Relaxed point defects in Tl2AlGaTe4 (I-42m)

Each is one defect in a periodic cell, named by the atoms that it adds and removes. Nearby atoms may have rearranged, and its site needn't be the most stable one. Unless it was free, the lattice is the bulk crystal's, which may come from another functional.

One interstitial Tl atom (Al6Ga6Te24Tl13, charge +3), relaxed in r2SCAN+rVV10:
49
Lattice="4.2482 4.2482 10.239 -4.2482 -4.2482 10.239 8.4964 -8.4964 0" pbc="T T T"
Te 5.703 -5.453 1.7
Te 2.69 -2.661 1.763
Ga 8.521 -8.429 3.413
Al 4.127 -4.112 3.443
Te 7.015 -7.05 5.114
Te 2.84 -5.656 5.128
Te 5.654 -2.746 5.105
Te 1.442 -1.403 5.113
Tl 8.412 -4.519 6.746
Al 8.417 -8.55 6.796
Tl 4.313 -8.379 6.81
Tl 0.011 -4.183 6.79
Ga 4.273 -4.194 6.822
Tl 4.142 0.007 6.757
Te 1.473 -6.906 8.482
Te 5.718 -5.661 8.543
Te 2.825 -2.78 8.523
Te -1.475 -1.536 8.477
Te 7.012 -1.108 8.501
Te 1.37 1.358 8.539
Tl 9.024 -2.81 9.598
Tl 4.186 -8.388 10.206
Tl 0.043 -4.194 10.233
Al 4.266 -4.198 10.237
Ga 0.022 -0.287 10.191
Tl 4.205 0.048 10.247
Ga -0.032 -8.087 10.255
Al -4.109 -4.244 10.259
Tl 8.352 -5.337 10.625
Te 2.88 -5.656 11.949
Te 5.699 -2.756 11.904
Te 1.551 -1.503 11.938
Te 2.886 2.843 11.912
Te 5.649 -11.205 11.961
Te 6.933 -7.413 11.963
Tl 0.02 -4.215 13.59
Ga 4.289 -4.181 13.643
Tl 4.138 -8.289 13.747
Tl 8.425 -3.98 13.655
Al 0.111 -0.125 13.678
Tl 4.235 0.002 13.694
Te 9.893 -7.005 15.28
Te 2.796 -2.751 15.317
Te -1.416 -1.48 15.346
Te 5.735 -5.622 15.364
Ga 0.13 -0.119 16.943
Al 4.336 -4.083 16.976
Te 7.397 -6.932 18.696
Te 1.508 -1.439 18.758

One interstitial Tl atom (Al6Ga6Te24Tl13, charge +1), loosely relaxed in r2SCAN+rVV10:
49
Lattice="4.2482 4.2482 10.239 -4.2482 -4.2482 10.239 8.4964 -8.4964 0" pbc="T T T"
Te 5.525 -5.684 1.585
Te 2.778 -2.676 1.737
Al 4.212 -4.168 3.371
Ga 0.079 -0.015 3.41
Te 7.074 -7.097 5.096
Te 5.681 -2.748 5.06
Te 2.825 -5.55 5.151
Te 1.507 -1.39 5.154
Tl 8.595 -4.287 6.023
Tl -0.005 -4.121 6.776
Ga 4.312 -4.136 6.828
Tl 4.191 0.11 6.823
Tl 4.415 -8.389 6.918
Al 0.05 0.034 6.851
Te 1.438 -6.917 8.503
Te 5.802 -5.556 8.527
Te 2.833 -2.75 8.526
Te -1.387 -1.437 8.504
Te 6.913 -1.036 8.455
Te 9.842 -6.981 8.6
Tl 8.758 -3.398 8.856
Tl 4.267 -8.21 10.079
Ga -0.059 -8.267 10.198
Al -4.112 -4.208 10.23
Tl 0.063 -4.205 10.231
Al 4.278 -4.178 10.218
Tl 4.204 0.103 10.223
Ga 0.022 -0.086 10.26
Tl 8.259 -5.006 11.227
Te 2.872 -5.637 11.926
Te 5.694 -2.747 11.914
Te 1.549 -1.462 11.929
Te 2.933 2.846 11.904
Te 5.716 -11.269 11.98
Te 6.871 -7.489 12.08
Tl 3.863 -8.744 13.241
Tl 0.02 -4.21 13.642
Ga 4.266 -4.17 13.631
Tl 4.273 0.045 13.62
Al 0.126 -0.111 13.698
Tl 8.344 -3.897 14.022
Te 9.968 -6.983 15.254
Te 2.796 -2.693 15.273
Te 5.698 -5.559 15.382
Te -1.301 -1.45 15.446
Al 4.256 -4.043 16.998
Ga 0.193 0.039 17.029
Te 7.423 -6.882 18.726
Te 1.555 -1.407 18.771

One interstitial Tl atom (Al6Ga6Te24Tl13, charge +2, atomic moments summing to 0.7 μB), loosely relaxed in r2SCAN+rVV10:
49
Lattice="4.2482 4.2482 10.239 -4.2482 -4.2482 10.239 8.4964 -8.4964 0" pbc="T T T"
Te 5.629 -5.549 1.622
Te 2.743 -2.651 1.757
Al 4.2 -4.122 3.397
Ga 0.078 0.026 3.406
Te 7.048 -7.077 5.084
Te 2.843 -5.596 5.114
Te 5.674 -2.735 5.099
Te 1.484 -1.399 5.138
Tl 8.451 -4.493 6.51
Al 8.48 -8.508 6.816
Tl 4.343 -8.361 6.804
Ga 4.291 -4.17 6.822
Tl 0.016 -4.149 6.781
Tl 4.129 0.073 6.799
Te 1.463 -6.894 8.48
Te 5.759 -5.619 8.519
Te 2.83 -2.765 8.519
Te -1.427 -1.489 8.474
Te 6.934 -1.004 8.466
Te 9.828 -7.04 8.564
Tl 8.979 -2.936 9.182
Tl 4.196 -8.327 10.138
Ga -0.039 -8.154 10.231
Al -4.068 -4.231 10.242
Tl 0.037 -4.189 10.238
Al 4.275 -4.201 10.209
Ga 0.002 -0.176 10.215
Tl 4.175 0.071 10.249
Tl 8.314 -5.167 10.892
Te 2.864 -5.642 11.923
Te 5.709 -2.767 11.884
Te 1.536 -1.48 11.912
Te 2.927 2.864 11.894
Te 5.695 -11.226 11.976
Te 6.895 -7.436 12.021
Tl 4.006 -8.434 13.544
Tl 0.014 -4.206 13.626
Ga 4.28 -4.182 13.621
Al 0.107 -0.118 13.674
Tl 4.259 0.005 13.65
Tl 8.361 -3.934 13.778
Te 9.957 -7.001 15.224
Te 2.797 -2.707 15.261
Te 5.689 -5.604 15.378
Te -1.362 -1.448 15.406
Al 4.294 -4.03 16.967
Ga 0.215 -0.049 16.956
Te 7.504 -6.906 18.678
Te 1.555 -1.439 18.753

Te in place of one Ga atom (Al6Ga5Te25Tl12, charge +3), relaxed in r2SCAN+rVV10:
48
Lattice="4.2482 4.2482 10.239 -4.2482 -4.2482 10.239 8.4964 -8.4964 0" pbc="T T T"
Te 5.74 -5.674 1.69
Te 2.763 -2.829 1.719
Al 4.26 -4.261 3.375
Te 0.292 0.038 3.483
Te 2.851 -5.745 5.063
Te 5.651 -2.789 5.071
Te 7.074 -7.149 5.329
Te 1.564 -1.642 5.809
Ga 4.233 -4.263 6.731
Tl 4.13 -8.644 6.797
Tl -0.21 -4.444 6.83
Tl 8.476 -4.162 6.773
Tl 4.329 0.088 6.818
Al 8.509 -8.46 7.158
Te 5.715 -5.659 8.441
Te 2.697 -2.819 8.358
Te 1.348 -7.069 8.484
Te 7.065 -1.47 8.527
Te 9.906 -6.97 8.731
Te -1.509 -1.565 8.832
Tl 4.112 -8.343 10.114
Tl 0.049 -4.408 10.24
Al 4.361 -4.322 10.244
Tl 4.251 -0.078 10.18
Ga 8.48 -0.016 10.234
Tl 8.459 -4.134 10.252
Ga 0.019 0.015 10.386
Te 5.813 -11.066 11.505
Te 2.845 -5.679 11.887
Te 5.641 -2.753 11.886
Te 2.935 2.908 11.931
Te 7.017 -7.04 11.996
Te 1.497 -1.435 11.998
Tl 4.277 -8.415 13.611
Tl 8.45 -4.258 13.601
Tl 0.108 -4.216 13.601
Ga 4.24 -4.211 13.608
Al -0.01 -0.016 13.66
Tl 4.322 -0.038 13.701
Te 5.669 -5.666 15.305
Te 2.763 -2.833 15.316
Te -1.453 -1.506 15.302
Te 9.88 -7.049 15.353
Ga 8.441 -8.523 17.011
Al 4.196 -4.281 17.032
Te 6.954 -7.061 18.68
Te 1.389 -1.468 18.73
Al 8.487 -8.421 20.309

Te in place of one Ga atom (Al6Ga5Te25Tl12, charge +2, atomic moments summing to 0.6 μB), relaxed in r2SCAN+rVV10:
48
Lattice="4.2482 4.2482 10.239 -4.2482 -4.2482 10.239 8.4964 -8.4964 0" pbc="T T T"
Ga 4.25 -4.247 0.003
Te 5.72 -5.68 1.713
Te 2.769 -2.824 1.713
Al 4.242 -4.254 3.395
Te -0.006 -0.015 3.409
Te 2.842 -5.716 5.101
Te 5.648 -2.791 5.09
Te 7.001 -7.009 5.446
Te 1.511 -1.485 5.453
Tl 4.199 -8.582 6.833
Tl -0.067 -4.319 6.826
Ga 4.248 -4.25 6.783
Tl 8.567 -4.17 6.827
Tl 4.316 0.083 6.834
Al 0 -0.003 7.063
Te 1.393 -7.048 8.515
Te 5.722 -5.677 8.471
Te 2.765 -2.833 8.472
Te 7.102 -1.452 8.524
Te 9.924 -7.005 8.683
Te -1.433 -1.496 8.696
Tl 4.183 -8.389 10.184
Al 4.242 -4.258 10.205
Tl 4.292 -0.111 10.178
Ga 8.494 -8.492 10.342
Tl 0.056 -4.328 10.253
Tl 8.438 -4.184 10.254
Te 5.703 -11.242 11.712
Te 2.783 2.731 11.71
Te 2.843 -5.704 11.918
Te 5.644 -2.801 11.901
Te 7.011 -7.058 11.992
Te 1.471 -1.443 11.987
Tl 0.071 -4.26 13.624
Ga 4.247 -4.249 13.626
Tl 8.409 -4.236 13.625
Tl 4.225 -8.404 13.681
Tl 4.27 -0.105 13.677
Al -0.004 -0.003 13.66
Te 9.921 -7.021 15.319
Te 5.701 -5.667 15.333
Te 2.796 -2.831 15.333
Te -1.422 -1.473 15.338
Al 4.247 -4.251 17.049
Ga 0.007 0.005 17.005
Te 7.024 -7.052 18.698
Te 1.474 -1.446 18.699
Al -0.005 -0.008 20.302

Te in place of one Al atom (Al5Ga6Te25Tl12, charge +1), relaxed in r2SCAN+rVV10:
48
Lattice="4.2482 4.2482 10.239 -4.2482 -4.2482 10.239 8.4964 -8.4964 0" pbc="T T T"
Ga 4.256 -4.245 0.016
Te 5.724 -5.681 1.71
Te 2.778 -2.818 1.707
Al 4.247 -4.253 3.404
Ga 0.005 0.006 3.574
Te 2.851 -5.696 5.127
Te 5.644 -2.808 5.119
Te 7.027 -7.058 5.206
Te 1.454 -1.458 5.201
Tl 4.308 -8.465 6.811
Ga 4.25 -4.251 6.835
Tl 8.454 -4.312 6.811
Tl 0.01 -4.209 6.808
Tl 4.179 -0.064 6.796
Al -0.008 -0.015 6.886
Te 1.402 -7.038 8.543
Te 9.914 -7.029 8.54
Te 5.698 -5.677 8.56
Te 2.795 -2.831 8.558
Te -1.428 -1.482 8.566
Te 7.1 -1.455 8.555
Tl 4.224 -8.428 10.2
Tl 4.27 -0.062 10.185
Ga 0.003 -0.002 10.226
Tl 0.054 -4.279 10.26
Al 4.249 -4.252 10.254
Te -4.227 -4.228 10.276
Tl 8.462 -4.227 10.266
Te 7.028 -7.064 11.913
Te 5.665 -2.794 11.939
Te 1.481 -1.434 11.913
Te 2.845 -5.705 11.959
Te 5.736 -11.204 12.235
Te 2.777 2.739 12.19
Tl 0.056 -4.275 13.63
Tl 8.445 -4.21 13.639
Al 0.004 -0.004 13.575
Tl 4.224 -8.421 13.706
Ga 4.258 -4.241 13.658
Tl 4.295 -0.079 13.689
Te 9.914 -7.01 15.228
Te -1.405 -1.484 15.239
Te 5.709 -5.669 15.401
Te 2.797 -2.821 15.4
Ga 0.001 0 16.892
Al 4.248 -4.249 17.092
Te 6.96 -6.994 18.42
Te 1.504 -1.535 18.418

Te in place of one Al atom (Al5Ga6Te25Tl12, charge +2, atomic moments summing to 0.6 μB), relaxed in r2SCAN+rVV10:
48
Lattice="4.2482 4.2482 10.239 -4.2482 -4.2482 10.239 8.4964 -8.4964 0" pbc="T T T"
Te 8.494 -8.492 0.005
Ga 4.256 -4.246 0.025
Te 5.731 -5.681 1.708
Te 2.769 -2.821 1.706
Al 4.247 -4.253 3.402
Ga 0.003 0.002 3.582
Te 2.857 -5.7 5.13
Te 5.643 -2.803 5.12
Te 7.026 -7.059 5.203
Te 1.47 -1.445 5.202
Tl 4.319 -8.427 6.817
Tl 8.424 -4.339 6.817
Tl 0.051 -4.167 6.812
Ga 4.253 -4.249 6.837
Tl 4.179 -0.085 6.81
Al -0.005 -0.009 6.891
Te 9.919 -7.021 8.547
Te 1.412 -7.03 8.563
Te 5.7 -5.672 8.565
Te 2.796 -2.833 8.561
Te -1.429 -1.484 8.561
Te 7.093 -1.467 8.573
Tl 4.228 -8.41 10.208
Tl 4.267 -0.083 10.197
Ga 0.002 -0.002 10.222
Tl 0.075 -4.265 10.257
Al 4.249 -4.251 10.262
Tl 8.433 -4.243 10.264
Te 7.019 -7.057 11.899
Te 1.488 -1.443 11.896
Te 2.854 -5.699 11.989
Te 5.653 -2.796 11.97
Te 5.709 -11.228 12.175
Te 2.786 2.731 12.181
Al 0.003 -0.007 13.53
Tl 0.057 -4.312 13.625
Tl 8.442 -4.178 13.635
Tl 4.204 -8.396 13.713
Ga 4.257 -4.24 13.687
Tl 4.313 -0.105 13.703
Te 9.934 -7.006 15.164
Te -1.425 -1.494 15.177
Te 5.731 -5.676 15.462
Te 2.768 -2.824 15.46
Ga 0 -0.001 16.827
Al 4.248 -4.25 17.131
Te 6.976 -7.004 18.407
Te 1.506 -1.501 18.417

Te in place of one Tl atom (Al6Ga6Te25Tl11, charge +3), loosely relaxed in r2SCAN+rVV10:
48
Lattice="4.2482 4.2482 10.239 -4.2482 -4.2482 10.239 8.4964 -8.4964 0" pbc="T T T"
Ga 4.214 -4.213 0.019
Te 5.843 -5.583 1.625
Te 2.815 -2.791 1.736
Ga 8.412 -8.42 3.414
Al 4.33 -4.181 3.41
Te 2.865 -5.725 5
Te 6.977 -6.996 5.12
Te 1.372 -1.37 5.119
Te 5.671 -2.823 5.219
Tl 4.282 -8.512 6.542
Al 8.414 -8.434 6.823
Ga 4.166 -4.342 6.811
Tl -0.004 -4.224 6.752
Tl 8.497 -4.276 6.923
Tl 4.257 -0.001 6.879
Te 9.872 -7.072 8.55
Te 2.753 -2.858 8.513
Te 6.957 -9.89 8.58
Te 1.539 -7.099 8.585
Te 5.606 -5.84 8.615
Te 7.128 -1.435 8.561
Te 4.187 -8.43 10.138
Al -4.203 -4.257 10.232
Al 4.203 -4.232 10.229
Tl 8.531 -4.241 10.231
Tl 4.238 0.002 10.212
Tl -0.023 -4.233 10.272
Ga 0.023 -0.032 10.253
Te 5.574 -11.132 11.908
Te 6.927 -7.147 11.881
Te 2.933 -5.874 11.905
Te 5.644 -2.828 11.896
Te 2.866 2.825 11.911
Te 1.428 -1.466 11.968
Tl 8.497 -4.255 13.476
Al 8.418 -8.57 13.648
Tl 4.248 -0.013 13.621
Ga 4.375 -4.329 13.66
Tl -0.017 -4.247 13.72
Tl 4.259 -8.514 13.878
Te 9.894 -7.035 15.236
Te 5.791 -5.766 15.361
Te 2.902 -2.901 15.361
Te -1.412 -1.434 15.47
Al 4.346 -4.346 17.063
Ga 0.093 0.088 17.057
Te 7.128 -6.926 18.835
Te 1.5 -1.397 18.762

Te in place of one Tl atom (Al6Ga6Te25Tl11, charge +1), relaxed in r2SCAN+rVV10:
48
Lattice="4.2482 4.2482 10.239 -4.2482 -4.2482 10.239 8.4964 -8.4964 0" pbc="T T T"
Te 5.777 -5.586 1.575
Te 2.793 -2.797 1.621
Al 4.273 -4.164 3.335
Ga 8.436 -8.472 3.353
Te 2.904 -5.678 4.998
Te 5.626 -2.704 5.048
Te 1.461 -1.409 4.989
Te 6.961 -7.158 5.089
Tl 0.01 -4.253 6.65
Ga 4.27 -4.232 6.738
Al -0.001 -0.06 6.743
Tl 4.243 -0.004 6.748
Tl 4.269 -8.487 7.309
Tl 8.503 -4.221 7.393
Te 1.424 -6.983 8.413
Te 2.776 -2.819 8.433
Te -1.418 -1.52 8.433
Te 5.701 -5.662 8.453
Te 7.101 -1.382 8.486
Te 1.393 1.394 8.455
Ga 0.019 -8.387 10.122
Tl 0.011 -4.254 10.106
Al 4.264 -4.225 10.103
Ga 0.008 -0.101 10.106
Tl 4.25 0.002 10.09
Tl 8.519 -4.224 10.689
Te 4.276 -8.484 11.439
Te 5.598 -11.24 11.821
Te 6.991 -7.151 11.802
Te 2.913 -5.758 11.825
Te 2.88 2.793 11.847
Te 5.625 -2.805 11.852
Te 1.46 -1.459 11.851
Tl -0.014 -4.246 13.532
Tl 4.25 -0.018 13.549
Ga 4.309 -4.285 13.6
Al -0.019 -0.098 13.57
Tl 8.473 -4.278 13.969
Tl 4.219 -8.528 14.582
Te 9.85 -7.072 15.222
Te 2.785 -2.85 15.231
Te 5.757 -5.631 15.336
Te -1.382 -1.539 15.29
Al 4.243 -4.202 16.986
Ga -0.009 -0.016 16.972
Te 7.073 -7.075 18.693
Te 1.483 -1.431 18.668
Al -0.002 -0.03 20.341

Te in place of one Tl atom (Al6Ga6Te25Tl11, charge +2, atomic moments summing to 0.6 μB), loosely relaxed in r2SCAN+rVV10:
48
Lattice="4.2482 4.2482 10.239 -4.2482 -4.2482 10.239 8.4964 -8.4964 0" pbc="T T T"
Te 5.774 -5.615 1.581
Te 2.811 -2.795 1.604
Ga 8.48 -8.496 3.34
Al 4.253 -4.192 3.32
Te 7.027 -7.102 5.045
Te 2.89 -5.686 5
Te 5.673 -2.768 5.02
Te 1.488 -1.413 4.996
Tl 0.004 -4.248 6.643
Ga 4.294 -4.274 6.736
Al 0.035 -0.038 6.737
Tl 4.251 -0.005 6.76
Tl 4.264 -8.491 7.234
Tl 8.499 -4.223 7.486
Te 1.428 -7.008 8.384
Te 2.809 -2.842 8.418
Te -1.416 -1.493 8.4
Te 9.9 -7.082 8.467
Te 5.719 -5.711 8.455
Te 7.095 -1.405 8.491
Ga 0.035 -8.396 10.11
Tl 0.005 -4.253 10.069
Al 4.286 -4.248 10.099
Ga -0.013 -0.089 10.102
Tl 4.248 0.003 10.108
Tl 8.506 -4.246 10.736
Te 4.255 -8.493 11.583
Te 5.606 -11.236 11.818
Te 6.979 -7.136 11.819
Te 2.897 -5.765 11.826
Te 1.444 -1.457 11.838
Te 5.622 -2.804 11.851
Te 2.884 2.795 11.853
Tl -0.002 -4.248 13.519
Ga 4.275 -4.256 13.584
Al -0.001 -0.071 13.558
Tl 4.252 -0.011 13.558
Tl 8.471 -4.262 13.98
Tl 4.237 -8.524 14.691
Te 9.861 -7.059 15.222
Te 2.765 -2.841 15.234
Te 5.701 -5.671 15.294
Te -1.417 -1.485 15.27
Ga 8.472 -8.468 16.969
Al 4.212 -4.219 16.978
Te 7.048 -7.031 18.685
Te 1.449 -1.413 18.654
Al 8.466 -8.506 20.334

Ga in place of one Te atom (Al6Ga7Te23Tl12, charge +1), loosely relaxed in r2SCAN+rVV10:
48
Lattice="4.2482 4.2482 10.239 -4.2482 -4.2482 10.239 8.4964 -8.4964 0" pbc="T T T"
Te 5.849 -5.762 1.714
Te 2.953 -2.886 1.724
Al 4.373 -4.304 3.457
Ga 8.563 -8.187 3.691
Te 2.903 -5.722 5.121
Te 5.7 -2.822 5.161
Te 1.456 -1.352 5.178
Te 6.88 -7.1 5.394
Tl 4.202 -8.635 6.85
Tl 8.405 -4.405 6.804
Tl -0.028 -4.245 6.793
Ga 4.257 -4.274 6.859
Al -0.068 -0.066 6.944
Tl 4.19 -0.031 6.858
Te 1.431 -7.078 8.494
Te 9.9 -7.07 8.545
Te 2.795 -2.824 8.542
Te 5.691 -5.672 8.623
Te 7.13 -1.485 8.553
Te -1.416 -1.552 8.669
Ga 0.097 -8.553 10.207
Tl 4.319 -8.355 10.166
Tl 0.127 -4.275 10.248
Tl 4.334 0.06 10.226
Tl 8.514 -4.334 10.272
Al 4.274 -4.183 10.274
Ga 0.053 -0.046 10.264
Ga 4.378 -11.199 11.826
Te 7.076 -7.096 11.946
Te 5.702 -2.736 11.943
Te 1.569 -1.428 11.944
Te 2.887 -5.681 11.963
Te 3.009 2.956 11.962
Tl 0.168 -4.261 13.647
Tl 8.577 -4.279 13.631
Ga 4.299 -4.175 13.642
Al 0.063 -0.036 13.613
Tl 4.368 -8.349 13.724
Tl 4.391 0.089 13.676
Te -1.395 -1.541 15.215
Te 9.924 -7.059 15.317
Te 5.715 -5.667 15.302
Te 2.808 -2.818 15.372
Ga -0.039 -0.048 16.922
Al 4.244 -4.294 17.048
Te 6.855 -7.119 18.493
Te 1.451 -1.39 18.704
Al 8.272 -8.531 20.136

Ga in place of one Te atom (Al6Ga7Te23Tl12, charge +3), loosely relaxed in r2SCAN+rVV10:
48
Lattice="4.2482 4.2482 10.239 -4.2482 -4.2482 10.239 8.4964 -8.4964 0" pbc="T T T"
Te 5.766 -5.663 1.74
Te 2.813 -2.789 1.726
Al 4.285 -4.218 3.415
Ga -0.286 -0.324 3.648
Te 7.103 -7.012 5.112
Te 5.679 -2.761 5.135
Te 1.533 -1.403 5.118
Te 2.896 -5.668 5.155
Tl 0.143 -4.196 6.8
Tl 8.485 -4.1 6.838
Al 0.099 0.066 6.766
Tl 4.304 -8.382 6.874
Ga 4.293 -4.214 6.853
Tl 4.394 0.06 6.874
Te 2.818 -2.78 8.55
Te 1.438 -7.029 8.56
Te 9.874 -6.969 8.631
Te 5.745 -5.647 8.573
Te 7.132 -1.414 8.559
Te -1.271 -1.346 8.575
Al 3.295 3.262 9.547
Al 4.267 -4.217 10.25
Ga 5.332 -11.507 10.251
Ga 0.041 -8.476 10.293
Tl 4.205 -8.264 10.304
Tl 0.214 -4.278 10.28
Tl 4.346 -0.194 10.262
Ga 8.524 -8.46 10.41
Tl 8.315 -4.12 10.357
Te 7.048 -7.021 12.026
Te 2.859 -5.666 11.973
Te 5.655 -2.767 11.974
Te 1.506 -1.405 12.021
Te 2.742 2.673 12.017
Al 8.532 -8.453 13.704
Tl 4.272 -8.37 13.721
Tl 0.09 -4.198 13.673
Ga 4.264 -4.217 13.703
Tl 8.427 -4.204 13.692
Tl 4.292 -0.088 13.702
Te -1.404 -1.441 15.342
Te 9.944 -6.974 15.391
Te 5.739 -5.64 15.386
Te 2.806 -2.786 15.406
Ga 8.526 -8.453 16.978
Al 4.283 -4.213 17.088
Te 7.078 -7.09 18.805
Te 1.448 -1.332 18.823

Ga in place of one Te atom (Al6Ga7Te23Tl12, charge -1), relaxed in r2SCAN+rVV10:
48
Lattice="4.2482 4.2482 10.239 -4.2482 -4.2482 10.239 8.4964 -8.4964 0" pbc="T T T"
Te 5.763 -5.694 1.69
Te 2.824 -2.855 1.722
Al 4.304 -4.274 3.414
Ga 0.273 0.187 3.408
Te 2.875 -5.69 5.119
Te 5.663 -2.782 5.11
Te 7.008 -7.112 5.21
Te 1.456 -1.475 5.188
Tl 8.439 -4.25 6.708
Tl -0.001 -4.277 6.79
Ga 4.241 -4.214 6.838
Al -0.047 -0.06 6.842
Tl 4.219 -0.102 6.846
Tl 4.247 -8.453 6.869
Te 9.876 -7.083 8.514
Te 1.394 -7.009 8.532
Te 7.118 -1.447 8.524
Te 5.691 -5.616 8.563
Te 2.74 -2.835 8.552
Te -1.445 -1.504 8.591
Ga 0.028 -8.511 10.229
Tl 4.267 -8.441 10.195
Tl -0.147 -4.292 10.248
Tl 8.595 -4.302 10.202
Al -4.119 -4.198 10.173
Ga -0.004 -0.022 10.239
Tl 4.173 0.094 10.229
Al 4.229 -4.216 10.259
Ga 5.041 -10.88 11.836
Te 7.06 -7.062 11.943
Te 5.653 -2.769 11.934
Te 1.465 -1.454 11.929
Te 2.93 2.89 11.943
Te 2.849 -5.696 11.961
Tl 0.019 -4.301 13.627
Tl 8.611 -4.277 13.605
Al 0.015 -0.024 13.617
Tl 4.249 0.123 13.647
Tl 4.372 -8.609 13.668
Ga 4.275 -4.224 13.651
Te 9.898 -7.082 15.328
Te 2.774 -2.83 15.347
Te -1.395 -1.538 15.26
Te 5.739 -5.607 15.363
Ga -0.028 -0.06 16.999
Al 4.251 -4.231 17.055
Te 7.02 -7.136 18.667
Te 1.444 -1.495 18.697

Ga in place of one Te atom (Al6Ga7Te23Tl12, charge -3), loosely relaxed in r2SCAN+rVV10:
48
Lattice="4.2482 4.2482 10.239 -4.2482 -4.2482 10.239 8.4964 -8.4964 0" pbc="T T T"
Te 5.639 -5.659 1.701
Te 2.742 -2.816 1.711
Ga 8.72 -8.198 3.161
Al 4.204 -4.238 3.412
Te 6.945 -7.104 5.145
Te 2.842 -5.694 5.139
Te 5.599 -2.754 5.082
Te 1.436 -1.45 5.11
Tl 8.415 -4.126 6.515
Al 8.457 -8.52 6.735
Tl -0.002 -4.332 6.845
Ga 4.26 -4.221 6.835
Tl 4.205 -0.136 6.771
Tl 4.213 -8.358 7.054
Te 9.853 -7.064 8.461
Te 1.367 -7.015 8.548
Te 5.699 -5.647 8.544
Te -1.378 -1.476 8.515
Te 7.089 -1.45 8.501
Te 2.774 -2.846 8.558
Tl 8.576 -4.309 10.154
Ga 0.012 -0.01 10.224
Ga 8.446 0.014 10.232
Tl 4.159 0.159 10.176
Tl 4.388 -8.91 10.282
Al 4.228 -4.277 10.263
Tl -0.206 -4.176 10.319
Al 4.43 -12.53 10.429
Ga 5.949 -11.023 11.909
Te 7.08 -7.056 11.932
Te 5.635 -2.793 11.933
Te 1.502 -1.408 11.938
Te 2.839 2.828 11.912
Te 2.893 -5.762 11.958
Tl -0.244 -4.142 13.541
Tl 4.441 -8.925 13.551
Ga 4.25 -4.269 13.638
Al -0.013 -0.036 13.622
Tl 8.598 -4.299 13.662
Tl 4.168 0.176 13.673
Te 2.793 -2.833 15.348
Te 9.856 -7.075 15.355
Te 5.729 -5.63 15.377
Te -1.369 -1.48 15.365
Al 4.256 -4.225 17.056
Ga -0.013 -0.029 17.119
Te 6.979 -7.123 18.765
Te 1.45 -1.441 18.803

Ga in place of one Te atom (Al6Ga7Te23Tl12, charge +2, atomic moments summing to 0.6 μB), relaxed in r2SCAN+rVV10:
48
Lattice="4.2482 4.2482 10.239 -4.2482 -4.2482 10.239 8.4964 -8.4964 0" pbc="T T T"
Ga 4.272 -4.233 0.052
Te 5.768 -5.645 1.742
Te 2.828 -2.788 1.744
Ga 0.226 0.184 3.229
Al 4.291 -4.22 3.438
Te 7.114 -7.011 5.079
Te 1.529 -1.406 5.085
Te 2.886 -5.675 5.157
Te 5.685 -2.772 5.158
Al 0.003 -0.032 6.676
Tl 4.321 -8.385 6.848
Tl 0.114 -4.212 6.799
Tl 8.436 -4.222 6.841
Ga 4.278 -4.228 6.862
Tl 4.282 -0.048 6.888
Te 1.416 -7.034 8.563
Te 9.843 -7.047 8.574
Te 5.726 -5.652 8.596
Te 2.804 -2.803 8.572
Te -1.325 -1.386 8.59
Te 7.111 -1.43 8.579
Al 3.193 3.173 9.531
Tl 4.211 -8.267 10.28
Tl 0.198 -4.258 10.301
Al 4.272 -4.209 10.283
Tl 4.321 -0.164 10.302
Ga 5.184 -11.668 10.427
Tl 8.328 -4.15 10.364
Ga 0.014 0.014 10.382
Te 7.064 -7.024 12.019
Te 2.864 -5.66 12.001
Te 5.665 -2.756 11.992
Te 1.504 -1.395 12.022
Te 2.827 2.781 12.046
Tl 4.305 -8.382 13.725
Al 8.544 -8.44 13.711
Tl 0.063 -4.187 13.707
Ga 4.275 -4.191 13.727
Tl 8.576 -4.182 13.68
Tl 4.295 0.071 13.706
Te -1.392 -1.431 15.349
Te 9.952 -6.976 15.408
Te 5.742 -5.636 15.398
Te 2.792 -2.786 15.427
Ga 8.536 -8.445 17.008
Al 4.258 -4.239 17.097
Te 7.038 -7.129 18.822
Te 1.402 -1.361 18.86

Ga in place of one Te atom (Al6Ga7Te23Tl12, charge -2, atomic moments summing to 0.4 μB), loosely relaxed in r2SCAN+rVV10:
48
Lattice="4.2482 4.2482 10.239 -4.2482 -4.2482 10.239 8.4964 -8.4964 0" pbc="T T T"
Te 5.65 -5.682 1.704
Te 2.782 -2.809 1.71
Ga 8.686 -8.183 3.226
Al 4.219 -4.249 3.414
Te 2.834 -5.702 5.124
Te 5.617 -2.792 5.102
Te 1.45 -1.422 5.11
Te 6.953 -7.074 5.157
Tl 8.399 -4.193 6.666
Al 8.466 -8.507 6.752
Tl -0.034 -4.328 6.798
Ga 4.247 -4.254 6.832
Tl 4.177 -0.128 6.808
Tl 4.217 -8.411 6.933
Te 1.372 -7.046 8.525
Te 9.857 -7.049 8.479
Te 5.687 -5.683 8.546
Te -1.368 -1.481 8.517
Te 7.071 -1.446 8.523
Te 2.78 -2.854 8.554
Tl 4.356 -8.914 10.242
Tl 8.537 -4.315 10.212
Ga 0.016 -0.015 10.224
Ga 8.465 0.004 10.232
Tl 4.188 0.196 10.186
Al 4.236 -4.285 10.26
Tl -0.011 -4.189 10.277
Al 4.318 -12.474 10.368
Te 7.054 -7.084 11.931
Te 11.352 -5.632 11.921
Te 5.622 -2.797 11.937
Ga -2.519 -2.619 11.887
Te 1.519 -1.395 11.941
Te 2.887 -5.777 11.957
Tl 4.409 -8.851 13.56
Ga 4.235 -4.264 13.641
Tl 8.568 -4.299 13.638
Tl -0.166 -4.116 13.568
Al 0.002 -0.022 13.627
Tl 4.207 0.171 13.652
Te 9.866 -7.055 15.353
Te 5.693 -5.669 15.356
Te 2.774 -2.834 15.357
Te -1.374 -1.462 15.359
Ga 8.484 -8.501 17.11
Al 4.231 -4.254 17.051
Te 6.929 -7.076 18.714
Te 1.446 -1.365 18.837
